Relaxed structures from a DFT study of these cases:
- Ni in place of one Al atom in the top plane of the Al-terminated γ-TiAl(110) surface; indices of the four-atom cell
- Ni in place of one Al atom 2.7 Å below the Al-terminated γ-TiAl(110) surface; indices of the four-atom cell
- Ni in place of one Al atom 5.5 Å below the Al-terminated γ-TiAl(110) surface; indices of the four-atom cell

They can include metastable forms, forms that only their symmetry keeps from distorting, and reference structures, such as a clean host or a free molecule. Many lattices were held, and may come from another functional. Learned potentials proposed many of the starting structures, and made any amorphous part.

A slab (29 Al, 1 Ni and 24 Ti atoms), relaxed in rev-vdW-DF2 with the first 18 atoms held:
54
Lattice="8.5959 0 0 -2.7507 7.9604 0 0 0 24.7" pbc="T T F"
Al 4.298 0 5.5
Al -0.459 1.327 5.5
Al 3.381 2.654 5.5
Al -1.375 3.98 5.5
Al 2.464 5.307 5.5
Al -2.292 6.634 5.5
Ti 1.92 0.663 6.904
Ti 5.759 1.99 6.904
Ti 1.003 3.317 6.904
Ti 4.842 4.644 6.904
Ti 0.086 5.97 6.904
Ti 3.925 7.297 6.904
Al 4.298 0 8.307
Al -0.459 1.327 8.307
Al 3.381 2.654 8.307
Al -1.375 3.98 8.307
Al 2.464 5.307 8.307
Al -2.292 6.634 8.307
Ti 1.919 0.664 9.73
Ti 5.76 1.989 9.73
Ti 1.004 3.316 9.73
Ti 4.844 4.643 9.731
Ti 0.085 5.97 9.731
Ti 3.924 7.297 9.73
Al 4.299 -0.001 11.119
Al -0.458 1.327 11.116
Al 3.38 2.653 11.118
Al -1.374 3.981 11.116
Al 2.464 5.306 11.12
Al 6.303 6.632 11.116
Ti 1.904 0.656 12.499
Ti 5.775 1.996 12.499
Ti 0.996 3.314 12.51
Ti 4.843 4.643 12.508
Ti 0.085 5.97 12.508
Ti 3.932 7.298 12.51
Al 4.295 0.007 13.896
Al -0.459 1.326 13.94
Al 3.384 2.644 13.895
Al 7.213 3.978 13.937
Al 2.464 5.306 13.903
Al -2.284 6.634 13.937
Ti 1.959 0.679 15.343
Ti 5.721 1.972 15.344
Ti 4.827 4.659 15.347
Ti 0.102 5.952 15.346
Ti 1.01 3.339 15.356
Ti 3.919 7.272 15.356
Ni 2.464 5.305 16.334
Al -0.458 1.326 16.651
Al 3.351 2.75 16.658
Al -1.372 3.978 16.662
Al 6.301 6.633 16.662
Al 1.578 7.861 16.658

A slab (29 Al, 1 Ni and 24 Ti atoms), relaxed in rev-vdW-DF2 with the first 18 atoms held:
54
Lattice="8.5959 0 0 -2.7507 7.9604 0 0 0 24.7" pbc="T T F"
Al 4.298 0 5.5
Al -0.459 1.327 5.5
Al 3.381 2.654 5.5
Al -1.375 3.98 5.5
Al 2.464 5.307 5.5
Al -2.292 6.634 5.5
Ti 1.92 0.663 6.904
Ti 5.759 1.99 6.904
Ti 1.003 3.317 6.904
Ti 4.842 4.644 6.904
Ti 0.086 5.97 6.904
Ti 3.925 7.297 6.904
Al 4.298 0 8.307
Al -0.459 1.327 8.307
Al 3.381 2.654 8.307
Al -1.375 3.98 8.307
Al 2.464 5.307 8.307
Al -2.292 6.634 8.307
Ti 1.928 0.67 9.737
Ti 5.743 1.989 9.732
Ti 1.018 3.319 9.732
Ti 4.834 4.638 9.736
Ti 0.085 5.97 9.724
Ti 3.926 7.299 9.724
Al 4.298 0.001 11.103
Al 8.131 1.328 11.111
Al -1.37 3.983 11.11
Al 2.463 5.309 11.103
Al -2.293 6.636 11.116
Al 3.38 2.655 11.191
Ti 1.921 0.682 12.506
Ti 5.754 2.003 12.5
Ti 1.006 3.308 12.5
Ti 4.84 4.629 12.506
Ti 0.115 5.985 12.498
Ti 3.896 7.286 12.498
Ni 3.381 2.655 13.837
Al 4.269 0.088 13.902
Al 8.134 1.324 13.902
Al -1.373 3.987 13.901
Al 2.493 5.22 13.902
Al -2.293 6.636 13.903
Ti 1.905 0.674 15.309
Ti 5.764 2.011 15.306
Ti 0.997 3.298 15.306
Ti 4.857 4.637 15.309
Ti 0.112 5.983 15.315
Ti 3.898 7.287 15.315
Al 3.381 2.655 16.503
Al 4.293 0.016 16.634
Al 8.126 1.323 16.636
Al -1.365 3.986 16.636
Al 2.469 5.292 16.633
Al -2.292 6.635 16.629

A slab (29 Al, 1 Ni and 24 Ti atoms), relaxed in rev-vdW-DF2 with the first 18 atoms held:
54
Lattice="8.5959 0 0 -2.7507 7.9604 0 0 0 24.7" pbc="T T F"
Al 4.298 0 5.5
Al -0.459 1.327 5.5
Al 3.381 2.654 5.5
Al -1.375 3.98 5.5
Al 2.464 5.307 5.5
Al -2.292 6.634 5.5
Ti 1.92 0.663 6.904
Ti 5.759 1.99 6.904
Ti 1.003 3.317 6.904
Ti 4.842 4.644 6.904
Ti 0.086 5.97 6.904
Ti 3.925 7.297 6.904
Al 4.298 0 8.307
Al -0.459 1.327 8.307
Al 3.381 2.654 8.307
Al -1.375 3.98 8.307
Al 2.464 5.307 8.307
Al -2.292 6.634 8.307
Ti 1.93 0.685 9.725
Ti 5.745 2.001 9.723
Ti 1.016 3.307 9.724
Ti 4.831 4.623 9.725
Ti 0.114 5.982 9.726
Ti 3.896 7.286 9.726
Al 4.27 0.085 11.099
Al 8.135 1.326 11.092
Ni 3.38 2.657 11.092
Al -1.377 3.987 11.091
Al 2.489 5.228 11.1
Al -2.294 6.636 11.092
Ti 1.921 0.683 12.456
Ti 5.754 2.006 12.459
Ti 1.002 3.311 12.46
Ti 4.836 4.635 12.457
Ti 0.11 5.987 12.47
Ti 3.895 7.291 12.47
Al 3.377 2.66 13.795
Al 4.295 0.005 13.896
Al 8.129 1.332 13.883
Al -1.375 3.989 13.883
Al 2.459 5.315 13.896
Al 6.3 6.64 13.878
Ti 1.921 0.678 15.292
Ti 5.74 1.996 15.298
Ti 1.013 3.327 15.298
Ti 4.833 4.646 15.292
Ti 0.078 5.975 15.315
Ti 3.925 7.308 15.314
Al 4.29 0.009 16.622
Al -0.464 1.339 16.612
Al 3.377 2.662 16.597
Al 7.215 3.983 16.613
Al 2.462 5.314 16.622
Al 6.299 6.642 16.615
